Relaxed structures from a DFT study of these cases:
- Ge on Zn's site with added H near the interface of amorphous Al2O3 on amorphous InGaZn4O7
- Ge on Zn's site near the interface of amorphous Al2O3 on amorphous InGaZn4O7

They can include metastable forms and reference structures, such as a clean host or a free molecule. Learned potentials proposed many of the starting structures, and made any amorphous part.

A periodic cell (Al52Ga11GeHIn11O155Zn43, charge +1), relaxed in r2SCAN:
274
Lattice="11 0 0 0 11 0 0 0 25.5228" pbc="T T T"
O 2.176 0.316 0
Al 3.616 1.35 0.034
Zn 3.578 4.394 0.022
Zn 0.541 1.316 0.163
O 5.532 3.904 0.162
O 8.548 7.736 0.169
Al 10.669 4.573 0.343
Zn 2.259 6.943 0.35
Zn 10.508 7.889 0.399
Zn 5.084 8.626 0.384
Ga 6.642 0.488 0.506
In 7.54 5.797 0.637
O 6.995 9.718 0.596
O 3.204 8.826 0.787
Zn 8.625 2.292 1.405
O 3.004 5.585 1.43
O 6.019 7.18 1.429
O 3.969 1.868 1.692
O 10.425 1.535 1.819
O 7.763 3.968 2.05
O 6.882 1.353 2.118
O 10.849 4.456 2.138
O 0.886 7.578 2.066
In 7.751 8.429 2.118
In 5.707 3.175 2.256
Zn 4.475 6.487 2.369
Zn 1.368 5.676 2.556
O 8.721 6.591 2.575
Zn 2.366 8.859 2.62
Zn 10.711 10.872 2.766
Ga 3.069 0.933 3.023
O 9.55 9.334 2.97
O 1.683 10.661 3.024
Zn 0.356 2.748 3.137
O 4.896 4.849 3.318
Zn 10.49 7.631 3.464
In 8.967 4.785 3.606
O 3.818 7.877 3.609
O 6.974 9.538 3.679
Zn 6.344 0.568 3.817
O 2.176 2.403 3.796
O 4.423 10.945 3.785
O 5.456 2.465 4.396
O 1.978 5.432 4.421
Zn 5.257 8.944 4.419
Ga 8.686 9.973 4.622
O 10.221 3.335 4.69
In 3.458 3.813 4.657
O 10.32 0.128 4.788
Zn 5.77 5.735 4.817
O 0.999 8.368 4.781
O 9.983 6.302 5.028
Zn 2.659 7.245 5.064
Zn 1.116 10.333 5.086
O 7.593 4.972 5.249
O 7.694 0.41 5.334
Zn 4.345 0.563 5.643
O 6.406 7.356 5.569
In 0.412 4.785 5.707
Zn 9.466 1.554 5.877
Ga 8.182 6.816 5.88
O 8.955 8.634 5.888
O 2.49 0.235 6.138
O 4.676 4.656 6.088
In 6.476 3.214 6.15
O 5.024 9.728 6.197
In 10.855 7.943 6.509
O 1.872 3.555 6.636
O 3.345 7.641 6.824
Zn 6.646 10.755 6.854
O 5.45 1.422 7.037
Zn 1.564 1.63 6.991
O 8.237 2.441 7.116
Zn 5.415 8.087 7.216
Zn 2.97 9.576 7.288
O 0.623 6.141 7.371
O 0.921 9.384 7.49
O 10.75 1.424 7.561
O 8.722 6.751 7.715
Zn 4.709 5.112 7.971
O 6.248 3.97 8.191
Zn 2.36 6.802 8.219
O 6.788 9.551 8.359
Zn 9.736 2.777 8.525
Ga 2.029 3.819 8.494
Zn 0.12 10.764 8.533
Zn 4.27 1.169 8.556
O 5.697 6.723 8.575
Zn 7.009 2.264 8.732
Zn 7.345 5.513 8.752
Zn 10.268 5.588 8.771
O 2.61 2.102 8.862
O 3.936 10.261 8.876
In 8.391 8.453 8.997
O 3.139 5.13 9.114
O 8.818 4.375 9.334
O 0.432 3.962 9.374
O 9.594 10.053 9.633
O 5.724 1.343 9.93
O 2.387 7.709 9.879
O 8.578 1.946 10.048
Zn 5.717 10.175 9.992
O 10.477 6.991 10.112
O 1.27 10.966 10.155
O 7.722 6.988 10.417
Zn 5.588 7.206 10.424
In 2.928 9.581 10.612
Ga 8.595 0.262 10.751
In 2.184 1.708 10.962
Ga 1.089 7.208 11.028
Ga 8.396 3.594 11.075
Zn 3.461 5.104 11.225
O 4.824 8.789 11.241
O 7.244 10.176 11.22
O 6.598 3.892 11.326
Zn 0.387 4.351 11.338
Zn 10.962 10.156 11.312
Ga 5.414 2.459 11.359
O 3.71 3.179 11.452
Ge 9.181 6.896 11.567
O 3.485 0.261 11.764
O 9.544 4.965 11.79
O 1.664 5.722 12.011
O 4.959 6.107 11.952
O 0.995 8.748 12.014
O 0.639 2.589 12.082
O 9.736 0.283 12.191
O 8.427 2.58 12.84
Zn 6.48 5.263 12.808
Zn 4.711 7.788 13.015
Zn 7.37 9.63 12.998
O 5.621 1.583 13.074
Ga 10.138 1.905 13.102
Al 4.092 0.525 13.373
Zn 10.922 8.475 13.63
O 7.963 6.162 13.693
Zn 9.638 5.261 13.829
O 2.943 7.544 13.83
O 8.958 8.785 13.887
O 3.111 1.687 14.127
Ga 7.076 2.361 14.111
Zn 1.489 2.693 14.142
Zn 4.268 3.26 14.064
Al 1.973 6.071 14.095
O 6.258 8.347 14.139
O 2.667 4.425 14.221
O 6.148 4.018 14.327
O 0.183 6.631 14.267
O 4.164 10.014 14.336
O 0.126 1.198 14.415
O 10.507 3.686 14.361
H 9.088 9.456 14.587
O 7.069 10.741 14.628
O 1.153 9.589 14.777
Al 2.793 8.934 14.91
Al 7.685 7.412 14.951
Al 5.696 9.786 15.316
Al 0.296 10.94 15.548
O 7.782 1.913 15.774
Al 8.026 0.195 16.034
Al 5.926 4.853 16.014
O 4.322 5.66 15.977
O 1.822 6.046 16.014
O 9.604 10.338 15.96
O 4.491 3.194 16.11
Al 10.723 3.707 16.102
Al 2.948 4.385 16.145
Al 0.136 6.722 16.118
O 1.462 3.208 16.244
O 6.776 6.471 16.175
O 9.11 7.59 16.16
O 3.197 8.466 16.549
O 5.264 0.159 16.61
O 10.159 5.331 16.608
O 6.475 8.979 16.709
O 7.415 4.227 16.936
O 0.855 0.481 17.045
Al 4.788 1.801 17.129
O 0.373 8.238 17.102
Al 9.739 8.933 17.084
O 9.83 2.795 17.25
Al 3.476 6.461 17.383
Al 1.558 1.953 17.536
Al 7.939 2.592 17.535
Al 8.56 5.474 17.497
O 7.704 0.09 17.783
Al 6.395 7.482 17.761
Al 1.97 8.692 17.828
O 3.041 4.71 17.92
O 3.236 1.535 17.955
Al 6.066 10.287 18.028
O 6.13 2.405 18.179
O 5.01 6.538 18.387
O 7.733 6.628 18.577
O 2.439 7.221 18.618
O 9.455 9.479 18.726
O 1.057 2.931 18.92
O 2.236 10.059 18.865
Al 10.167 3.105 19.111
O 9.165 4.621 19.058
O 5.883 8.832 19.051
O 8.728 1.967 19.153
Al 8.917 0.2 19.281
Al 3.33 0.378 19.291
O 5.094 0.193 19.366
Al 2.484 4.168 19.475
Al 5.727 3.111 19.73
Al 5.181 5.948 20.047
O 3.92 3.098 20.104
O 6.44 4.704 20.057
O 1.127 5.299 20.059
Al 8.163 5.642 20.132
Al 9.997 8.533 20.1
O 0.721 8.425 20.159
O 10.667 0.283 20.277
Al 2.018 6.969 20.325
Al 1.179 10.158 20.437
O 9.312 7.022 20.467
O 3.563 5.59 20.627
Al 5.003 8.657 20.576
O 7.739 10.809 20.584
O 2.43 0.448 20.817
Al 6.099 0.369 20.919
O 10.511 3.059 20.956
O 3.279 8.351 20.988
O 5.895 2.098 21.171
O 5.833 7.173 21.174
Al 0.563 4.383 21.426
Al 10.73 1.456 21.681
O 9.529 9.207 21.68
O 5.276 9.988 21.675
Al 4.233 2.639 21.854
O 2.176 3.765 22.047
O 8.368 5.549 22.018
O 1.814 6.638 22.139
Al 9.015 7.291 22.198
Al 8.395 10.488 22.25
O 0.949 10.07 22.379
O 9.224 1.135 22.538
Al 3.277 5.346 22.5
Al 2.336 0.326 22.605
O 3.95 1.154 22.792
O 4.694 4.093 22.817
Al 2.949 8.077 22.754
O 6.816 0.334 22.994
O 1.049 1.623 22.958
O 10.784 4.819 22.974
O 7.617 7.95 22.996
Al 5.958 7.229 23.067
O 4.194 6.842 23.16
Al 8.952 4.577 23.329
O 10.417 7.494 23.297
O 7.543 3.386 23.391
Al 10.601 9.318 23.38
Al 5.051 10.559 23.401
Al 7.882 1.67 23.55
O 3.247 9.846 23.507
Al 0.806 6.355 23.66
Al 1.634 3.274 23.778
O 8.944 9.953 23.922
Al 6.033 4.225 23.981
O 2.275 5.098 24.093
O 5.749 8.869 24.105
O 6.522 5.889 24.191
O 1.917 7.867 24.233
Al 7.684 8.88 24.559
O 3.012 2.74 24.762
Al 2.113 9.565 25.025
O 5.044 0.406 25.093
O 0.385 3.156 25.112
O 9.063 4.726 25.119
O 0.285 9.549 25.101
O 8.003 1.476 25.275
O 0.336 6.135 25.432

A periodic cell (Al52Ga11GeHIn11O155Zn43, charge +2, net moment 1 μB), relaxed in r2SCAN:
274
Lattice="11 0 0 0 11 0 0 0 25.5228" pbc="T T T"
O 2.192 0.314 0.014
Al 3.632 1.349 0.031
Zn 3.593 4.393 0.021
Zn 0.561 1.319 0.173
O 5.551 3.916 0.158
O 8.56 7.731 0.176
Al 10.687 4.575 0.343
Zn 2.283 6.935 0.337
Zn 10.525 7.889 0.389
Zn 5.1 8.629 0.381
Ga 6.659 0.49 0.504
In 7.545 5.796 0.62
O 7.012 9.72 0.6
O 3.22 8.82 0.786
Zn 8.635 2.312 1.395
O 3.013 5.582 1.436
O 6.035 7.179 1.432
O 3.979 1.88 1.69
O 10.432 1.55 1.824
O 6.891 1.363 2.118
O 7.769 3.988 2.052
O 10.855 4.467 2.141
O 0.887 7.588 2.07
In 7.759 8.432 2.125
In 5.716 3.182 2.248
Zn 4.484 6.493 2.364
Zn 1.371 5.691 2.554
O 8.756 6.618 2.614
Zn 2.368 8.864 2.61
Zn 10.699 10.889 2.77
Ga 3.073 0.944 3.012
O 9.547 9.351 2.994
O 1.684 10.673 3.018
Zn 0.357 2.768 3.142
O 4.913 4.857 3.322
Zn 10.485 7.637 3.457
In 8.966 4.8 3.616
O 3.818 7.878 3.611
O 6.972 9.534 3.695
Zn 6.352 0.564 3.807
O 2.179 2.41 3.8
O 4.424 10.95 3.78
O 5.441 2.459 4.407
O 1.965 5.448 4.433
Zn 5.238 8.968 4.412
In 3.455 3.837 4.633
Ga 8.687 9.975 4.643
O 10.222 3.36 4.699
O 10.321 0.139 4.806
Zn 5.776 5.756 4.82
O 1.013 8.392 4.785
Zn 1.139 10.365 5.048
O 9.977 6.333 5.082
Zn 2.667 7.255 5.071
O 7.594 4.987 5.268
O 7.686 0.41 5.351
Zn 4.346 0.598 5.63
O 6.411 7.364 5.604
In 0.398 4.819 5.73
Zn 9.457 1.567 5.879
Ga 8.187 6.833 5.92
O 8.948 8.654 5.939
O 2.487 0.266 6.139
In 6.465 3.227 6.135
O 4.664 4.671 6.079
O 4.979 9.732 6.2
In 10.868 7.989 6.504
O 1.838 3.582 6.66
O 3.345 7.624 6.847
Zn 6.623 10.726 6.843
Zn 1.532 1.654 6.969
O 5.459 1.415 7.062
O 8.232 2.477 7.111
Zn 5.407 8.077 7.22
Zn 2.98 9.586 7.263
O 0.577 6.182 7.428
O 0.951 9.373 7.542
O 10.733 1.44 7.582
O 8.672 6.756 7.791
Zn 4.668 5.107 7.961
O 6.2 3.944 8.188
Zn 2.326 6.83 8.242
O 6.74 9.513 8.352
Zn 4.227 1.175 8.543
Zn 9.699 2.808 8.516
Ga 1.992 3.836 8.509
Zn 0.114 10.771 8.525
O 5.692 6.7 8.599
Zn 6.951 2.216 8.686
Zn 7.302 5.469 8.713
Zn 10.225 5.644 8.814
O 2.581 2.121 8.879
O 3.903 10.268 8.884
O 3.114 5.141 9.131
In 8.334 8.455 9.069
O 0.389 4.005 9.384
O 8.782 4.404 9.385
O 9.587 10.04 9.628
O 5.683 1.325 9.934
O 2.314 7.706 9.919
O 8.532 1.935 10.012
Zn 5.673 10.178 9.972
O 1.243 10.969 10.166
O 10.366 6.982 10.311
Zn 5.488 7.203 10.417
O 7.651 7.026 10.56
In 2.889 9.589 10.611
Ga 8.579 0.257 10.722
In 2.163 1.703 10.964
Ga 8.342 3.538 11.069
Ga 1.052 7.213 11.104
Zn 3.428 5.085 11.219
O 4.781 8.796 11.244
O 7.241 10.132 11.155
O 6.556 3.877 11.322
Zn 0.378 4.34 11.338
Zn 10.935 10.172 11.323
Ga 5.376 2.438 11.358
O 3.681 3.168 11.484
Ge 9.027 6.703 11.656
O 3.443 0.256 11.797
O 9.511 4.909 11.841
O 1.637 5.708 12.039
O 4.905 6.111 11.958
O 0.627 2.592 12.088
O 0.946 8.766 12.051
O 9.696 0.299 12.178
O 8.41 2.566 12.821
Zn 6.404 5.24 12.785
Zn 4.68 7.8 13.016
Zn 7.318 9.655 12.952
O 5.604 1.576 13.08
Ga 10.13 1.903 13.108
Al 4.077 0.505 13.398
O 8.027 6.258 13.483
Zn 10.962 8.512 13.703
O 2.915 7.532 13.824
O 8.969 8.798 13.765
Zn 9.646 5.217 13.9
Ga 7.071 2.35 14.102
Zn 1.512 2.655 14.148
Zn 4.275 3.244 14.075
Al 1.952 6.046 14.067
O 6.268 8.343 14.105
O 3.139 1.659 14.214
O 2.672 4.403 14.206
O 0.144 6.619 14.215
O 6.185 4.038 14.31
O 4.172 9.98 14.342
O 0.171 1.151 14.359
O 10.467 3.619 14.376
H 9.089 9.492 14.446
O 7.079 10.73 14.601
O 1.183 9.583 14.831
Al 7.709 7.446 14.898
Al 2.809 8.899 14.936
Al 5.713 9.779 15.311
Al 0.312 10.95 15.556
O 7.789 1.903 15.751
O 9.617 10.338 15.919
Al 8.041 0.186 16.008
Al 5.915 4.829 16.016
O 4.321 5.679 15.954
O 1.766 6.013 15.96
O 9.168 7.629 16.043
O 4.546 3.221 16.111
Al 10.728 3.683 16.113
Al 2.933 4.414 16.13
O 6.836 6.433 16.084
Al 0.095 6.723 16.085
O 1.468 3.202 16.234
O 10.113 5.317 16.546
O 5.285 0.142 16.597
O 3.212 8.408 16.566
O 6.528 8.962 16.679
O 7.392 4.188 16.952
O 0.827 0.508 17.056
Al 4.804 1.796 17.114
O 0.374 8.209 17.106
Al 9.753 8.938 17.054
O 9.821 2.789 17.256
Al 3.524 6.475 17.389
Al 1.578 1.957 17.539
Al 7.932 2.545 17.543
Al 8.563 5.394 17.507
Al 6.439 7.47 17.735
O 7.724 0.104 17.76
Al 1.967 8.659 17.844
O 3.254 1.524 17.934
O 3.046 4.723 17.898
Al 6.092 10.283 18.024
O 6.136 2.37 18.183
O 5.067 6.506 18.357
O 7.78 6.616 18.524
O 2.473 7.201 18.626
O 9.461 9.474 18.699
O 2.245 10.055 18.838
O 1.071 2.94 18.909
O 5.902 8.811 19.02
Al 10.179 3.086 19.121
O 9.19 4.609 19.062
O 8.734 1.958 19.164
Al 8.939 0.194 19.282
Al 3.347 0.363 19.274
O 5.108 0.167 19.36
Al 2.504 4.18 19.463
Al 5.743 3.107 19.725
O 6.469 4.701 20.041
Al 5.207 5.943 20.04
O 3.935 3.105 20.084
O 1.146 5.295 20.061
Al 8.186 5.637 20.13
O 0.736 8.419 20.128
Al 10.008 8.533 20.082
O 10.679 0.276 20.263
Al 2.039 6.962 20.329
Al 1.194 10.153 20.423
O 9.307 7.031 20.451
O 3.587 5.591 20.614
Al 5.023 8.658 20.561
O 7.75 10.795 20.572
O 2.446 0.442 20.798
Al 6.113 0.366 20.922
O 10.535 3.045 20.954
O 3.297 8.354 20.977
O 5.901 2.095 21.162
O 5.858 7.174 21.156
Al 0.589 4.368 21.424
Al 10.748 1.442 21.681
O 9.549 9.204 21.668
O 5.295 9.979 21.671
Al 4.233 2.643 21.843
O 2.208 3.756 22.043
O 8.4 5.544 22.01
O 1.837 6.637 22.135
Al 9.033 7.292 22.189
Al 8.406 10.477 22.243
O 0.965 10.067 22.36
O 9.238 1.123 22.53
Al 3.301 5.347 22.496
Al 2.354 0.322 22.59
Al 2.969 8.081 22.747
O 3.965 1.151 22.777
O 4.716 4.094 22.804
O 6.831 0.334 22.982
O 1.069 1.618 22.953
O 10.812 4.807 22.973
O 7.636 7.95 22.99
O 4.216 6.846 23.146
Al 5.978 7.231 23.058
Al 8.976 4.572 23.326
O 10.437 7.49 23.286
O 7.564 3.384 23.385
Al 10.619 9.316 23.371
Al 5.067 10.559 23.396
Al 7.9 1.666 23.543
O 3.262 9.849 23.503
Al 0.826 6.353 23.655
Al 1.653 3.271 23.777
O 8.96 9.946 23.915
Al 6.051 4.223 23.969
O 2.299 5.098 24.088
O 5.769 8.869 24.104
O 6.541 5.888 24.177
O 1.938 7.866 24.227
Al 7.701 8.877 24.559
O 3.035 2.739 24.754
Al 2.129 9.565 25.023
O 5.06 0.407 25.09
O 0.409 3.157 25.117
O 9.08 4.725 25.118
O 0.302 9.547 25.09
O 8.018 1.478 25.271
O 0.357 6.136 25.428

A periodic cell (Al52Ga11GeHIn11O155Zn43, charge +3), relaxed in r2SCAN:
274
Lattice="11 0 0 0 11 0 0 0 25.5228" pbc="T T T"
O 2.204 0.313 0.031
Al 3.642 1.35 0.033
Zn 3.6 4.396 0.016
Zn 0.572 1.32 0.191
O 5.567 3.934 0.151
O 8.565 7.721 0.187
Al 10.699 4.575 0.341
Zn 2.296 6.939 0.344
Zn 10.535 7.887 0.377
Zn 5.113 8.636 0.384
Ga 6.672 0.493 0.504
In 7.534 5.79 0.595
O 7.026 9.723 0.61
O 3.233 8.821 0.793
Zn 8.642 2.334 1.388
O 3.017 5.577 1.444
O 6.049 7.176 1.437
O 3.979 1.896 1.691
O 10.432 1.564 1.835
O 6.892 1.383 2.118
O 7.766 4.011 2.054
O 10.85 4.48 2.143
O 0.893 7.599 2.062
In 7.767 8.434 2.136
In 5.711 3.189 2.232
Zn 4.489 6.495 2.358
Zn 1.365 5.705 2.552
Zn 2.362 8.878 2.61
O 8.798 6.656 2.672
Zn 10.699 10.914 2.803
Ga 3.065 0.952 3.007
O 9.538 9.38 3.02
O 1.68 10.682 3.043
Zn 0.355 2.79 3.145
O 4.932 4.857 3.323
Zn 10.489 7.662 3.447
In 8.962 4.816 3.624
O 3.811 7.87 3.612
O 6.966 9.525 3.714
O 4.433 10.947 3.743
Zn 6.367 0.539 3.777
O 2.175 2.426 3.796
O 1.945 5.46 4.442
Zn 5.195 9.011 4.384
O 5.378 2.439 4.451
In 3.448 3.861 4.609
O 10.218 3.384 4.708
Ga 8.684 9.983 4.667
O 10.316 0.156 4.839
Zn 5.777 5.784 4.817
O 1.005 8.396 4.77
Zn 2.656 7.262 5.071
Zn 1.138 10.381 5.097
O 9.959 6.354 5.151
O 7.585 4.995 5.28
O 7.67 0.424 5.354
Zn 4.375 0.693 5.578
O 6.415 7.37 5.638
In 0.379 4.853 5.752
Zn 9.446 1.601 5.875
Ga 8.187 6.85 5.953
O 8.928 8.678 5.995
O 2.523 0.359 6.112
In 6.448 3.252 6.125
O 4.647 4.697 6.069
O 4.928 9.758 6.183
In 10.868 8.026 6.497
O 1.806 3.635 6.696
Zn 6.59 10.713 6.817
Zn 1.504 1.699 6.93
O 3.32 7.635 6.861
O 5.476 1.417 7.103
O 8.222 2.524 7.107
Zn 5.375 8.082 7.202
Zn 3.003 9.637 7.205
O 0.953 9.499 7.412
O 0.529 6.239 7.492
O 10.723 1.502 7.596
Zn 4.626 5.108 7.945
O 8.643 6.767 7.869
O 6.156 3.932 8.192
Zn 2.307 6.847 8.256
O 6.67 9.505 8.337
Zn 4.176 1.178 8.525
Zn 9.652 2.855 8.506
Ga 1.956 3.861 8.539
Zn 0.102 10.81 8.499
Zn 6.885 2.174 8.641
O 5.665 6.694 8.593
Zn 7.257 5.443 8.676
Zn 10.182 5.688 8.846
O 2.553 2.152 8.906
O 3.854 10.275 8.884
In 8.248 8.478 9.104
O 3.096 5.163 9.157
O 0.351 4.082 9.409
O 8.74 4.451 9.462
O 9.586 10.014 9.593
O 5.644 1.299 9.943
O 2.102 7.742 9.905
O 8.493 1.909 9.966
Zn 5.616 10.182 9.958
O 1.204 10.97 10.155
Zn 5.4 7.189 10.387
O 7.553 7.051 10.633
In 2.831 9.583 10.593
Ga 8.571 0.231 10.674
O 10.217 7.032 10.687
In 2.141 1.683 10.967
Ga 8.29 3.437 11.08
O 7.243 10.074 11.087
Zn 3.401 5.053 11.216
Ga 1.022 7.224 11.244
O 4.718 8.781 11.218
O 6.518 3.838 11.329
Zn 10.912 10.144 11.31
Ga 5.331 2.397 11.365
Zn 0.379 4.314 11.359
O 3.652 3.149 11.516
Ge 8.828 6.431 11.633
O 3.42 0.237 11.801
O 9.479 4.775 11.901
O 4.86 6.116 11.953
O 9.664 0.275 12.145
O 0.605 2.567 12.087
O 1.63 5.684 12.069
O 0.979 8.819 12.116
O 8.377 2.482 12.81
Zn 6.261 5.162 12.783
Zn 7.319 9.678 12.909
Zn 4.677 7.827 13.008
O 5.565 1.563 13.101
Ga 10.115 1.861 13.103
O 8.149 6.346 13.344
Al 4.04 0.471 13.407
O 8.998 8.806 13.692
O 2.921 7.518 13.828
Zn 0.003 8.557 13.771
Zn 9.704 5.211 13.973
Ga 7.061 2.298 14.113
Zn 4.265 3.183 14.095
Al 1.972 6.023 14.072
O 6.301 8.352 14.061
Zn 1.503 2.629 14.153
O 2.69 4.378 14.202
O 0.151 6.628 14.178
O 0.178 1.099 14.325
O 3.11 1.608 14.251
O 6.23 4.026 14.311
H 9.11 9.533 14.338
O 4.193 9.947 14.343
O 10.456 3.563 14.378
O 7.11 10.739 14.575
Al 7.749 7.504 14.875
O 1.228 9.583 14.894
Al 2.839 8.87 14.964
Al 5.745 9.784 15.298
Al 0.333 10.956 15.577
O 7.799 1.892 15.757
O 4.341 5.671 15.942
O 1.753 5.988 15.935
O 9.639 10.33 15.907
Al 8.067 0.176 16.007
Al 5.941 4.829 16.006
O 6.893 6.414 15.994
O 9.224 7.649 15.983
O 4.568 3.204 16.097
Al 10.739 3.656 16.115
Al 2.946 4.408 16.128
Al 0.098 6.723 16.071
O 1.479 3.193 16.23
O 10.098 5.305 16.477
O 5.315 0.127 16.586
O 3.243 8.365 16.584
O 6.591 8.949 16.641
O 7.391 4.178 16.96
O 0.807 0.535 17.078
Al 4.823 1.784 17.112
O 0.392 8.184 17.117
Al 9.779 8.936 17.05
O 9.82 2.792 17.263
Al 3.567 6.47 17.395
Al 8.584 5.36 17.502
Al 1.6 1.961 17.552
Al 7.937 2.529 17.553
Al 6.474 7.475 17.725
O 7.747 0.105 17.757
O 3.273 1.51 17.926
O 3.067 4.72 17.889
Al 1.984 8.632 17.863
Al 6.12 10.288 18.026
O 6.147 2.357 18.184
O 5.118 6.483 18.335
O 7.824 6.618 18.479
O 2.509 7.18 18.635
O 9.478 9.473 18.691
O 2.262 10.049 18.823
O 1.088 2.951 18.908
O 5.915 8.801 18.989
Al 10.195 3.079 19.129
O 9.222 4.612 19.056
O 8.744 1.958 19.172
Al 8.963 0.193 19.291
Al 3.367 0.351 19.271
O 5.129 0.154 19.357
Al 2.527 4.188 19.464
Al 5.762 3.106 19.724
O 6.5 4.702 20.029
Al 5.233 5.94 20.034
O 3.954 3.106 20.073
O 1.164 5.295 20.064
Al 8.211 5.636 20.125
O 0.754 8.415 20.107
Al 10.024 8.535 20.078
O 10.694 0.274 20.258
Al 2.06 6.956 20.334
O 9.303 7.043 20.442
Al 1.211 10.149 20.418
Al 5.04 8.661 20.549
O 3.61 5.589 20.605
O 7.765 10.785 20.57
O 2.462 0.437 20.788
Al 6.133 0.367 20.931
O 10.552 3.039 20.955
O 3.313 8.355 20.971
O 5.881 7.178 21.139
O 5.915 2.095 21.158
Al 0.611 4.36 21.424
Al 10.764 1.436 21.684
O 9.572 9.204 21.667
O 5.314 9.973 21.668
Al 4.24 2.644 21.837
O 2.232 3.75 22.038
O 8.431 5.539 22.002
O 1.858 6.637 22.134
Al 9.049 7.29 22.187
Al 8.421 10.469 22.245
O 0.985 10.061 22.349
O 9.254 1.116 22.529
Al 3.323 5.347 22.494
Al 2.371 0.319 22.582
Al 2.987 8.084 22.746
O 3.982 1.147 22.767
O 4.733 4.095 22.793
O 1.087 1.614 22.949
O 6.844 0.334 22.977
O 10.837 4.796 22.975
Al 5.995 7.237 23.049
O 7.653 7.952 22.987
O 4.237 6.849 23.134
Al 8.997 4.566 23.322
O 10.455 7.485 23.282
O 7.582 3.381 23.379
Al 10.636 9.313 23.366
Al 5.08 10.56 23.395
Al 7.916 1.664 23.541
O 3.277 9.852 23.506
Al 0.847 6.351 23.655
Al 1.667 3.267 23.776
O 8.974 9.94 23.917
Al 6.066 4.221 23.955
O 2.318 5.097 24.084
O 5.788 8.87 24.108
O 6.556 5.887 24.159
O 1.959 7.864 24.229
Al 7.715 8.873 24.563
O 3.056 2.737 24.745
Al 2.144 9.566 25.025
O 5.073 0.41 25.093
O 0.428 3.155 25.125
O 9.091 4.722 25.116
O 0.318 9.544 25.082
O 8.028 1.483 25.272
O 0.373 6.134 25.427
